Relaxed crystal structures

TiVNi2Si2 (Pmn21), relaxed in r2SCAN:
{"group": "Pmn2_1", "cell": {"a": 3.6, "b": 6.031, "c": 6.908}, "sites": [["Ti", "2a", 0, 0.7713, 0.68], ["V", "2a", 0, 0.277, 0.8281], ["Ni", "2a", 0, 0.8961, 0.0613], ["Ni", "2a", 0, 0.3903, 0.4407], ["Si", "2a", 0, 0.5241, 0.1255], ["Si", "2a", 0, 0.012, 0.3763]]}

ScTiNi2Si2 (Pmn21), relaxed in r2SCAN:
{"group": "Pmn2_1", "cell": {"a": 3.768, "b": 6.267, "c": 7.027}, "sites": [["Sc", "2a", 0, 0.7591, 0.685], ["Ti", "2a", 0, 0.2667, 0.8105], ["Ni", "2a", 0, 0.9033, 0.0592], ["Ni", "2a", 0, 0.3946, 0.4339], ["Si", "2a", 0, 0.536, 0.1114], ["Si", "2a", 0, 0.017, 0.3808]]}

TiVNi2Si2 (P21/m), relaxed in r2SCAN:
{"group": "P2_1/m", "cell": {"a": 6.014, "b": 3.625, "c": 6.902, "beta": 89.46}, "sites": [["Ti", "2e", 0.0243, 0.25, 0.6811], ["V", "2e", 0.5236, 0.25, 0.824], ["Ni", "2e", 0.1441, 0.25, 0.0597], ["Ni", "2e", 0.6441, 0.25, 0.4389], ["Si", "2e", 0.7617, 0.25, 0.1198], ["Si", "2e", 0.2734, 0.25, 0.3736]]}

TiVNi2Si2 (P21/m), no spin, relaxed in r2SCAN:
{"group": "P2_1/m", "cell": {"a": 6.024, "b": 3.589, "c": 6.904, "beta": 89.26}, "sites": [["Ti", "2e", 0.0261, 0.25, 0.68], ["V", "2e", 0.5243, 0.25, 0.8281], ["Ni", "2e", 0.1413, 0.25, 0.0597], ["Ni", "2e", 0.6456, 0.25, 0.4403], ["Si", "2e", 0.7589, 0.25, 0.1205], ["Si", "2e", 0.2762, 0.25, 0.3711]]}

NbVNi2B2 (P21/m), relaxed in r2SCAN:
{"group": "P2_1/m", "cell": {"a": 5.718, "b": 3.238, "c": 6.609, "beta": 89.82}, "sites": [["Nb", "2e", 0.0287, 0.25, 0.6804], ["V", "2e", 0.5291, 0.25, 0.8275], ["Ni", "2e", 0.1507, 0.25, 0.0557], ["Ni", "2e", 0.6377, 0.25, 0.4401], ["B", "2e", 0.7448, 0.25, 0.1223], ["B", "2e", 0.2756, 0.25, 0.3694]]}

TiMoNi2B2 (P21/m), relaxed in r2SCAN:
{"group": "P2_1/m", "cell": {"a": 5.727, "b": 3.237, "c": 6.618, "beta": 89.18}, "sites": [["Ti", "2e", 0.0292, 0.25, 0.6772], ["Mo", "2e", 0.5298, 0.25, 0.8247], ["Ni", "2e", 0.1414, 0.25, 0.0565], ["Ni", "2e", 0.6466, 0.25, 0.4426], ["B", "2e", 0.7608, 0.25, 0.122], ["B", "2e", 0.2648, 0.25, 0.3713]]}

TiMoNi2B2 (Pmn21), relaxed in r2SCAN:
{"group": "Pmn2_1", "cell": {"a": 3.225, "b": 5.726, "c": 6.633}, "sites": [["Ti", "2a", 0, 0.7791, 0.675], ["Mo", "2a", 0, 0.2796, 0.8227], ["Ni", "2a", 0, 0.8978, 0.0555], ["Ni", "2a", 0, 0.3871, 0.4387], ["B", "2a", 0, 0.5182, 0.1234], ["B", "2a", 0, 0.008, 0.3727]]}

NbVNi2B2 (Pmn21), relaxed in r2SCAN:
{"group": "Pmn2_1", "cell": {"a": 3.237, "b": 5.72, "c": 6.613}, "sites": [["Nb", "2a", 0, 0.777, 0.675], ["V", "2a", 0, 0.2794, 0.8231], ["Ni", "2a", 0, 0.8906, 0.0591], ["Ni", "2a", 0, 0.3955, 0.4438], ["B", "2a", 0, 0.523, 0.1268], ["B", "2a", 0, 0.0029, 0.372]]}
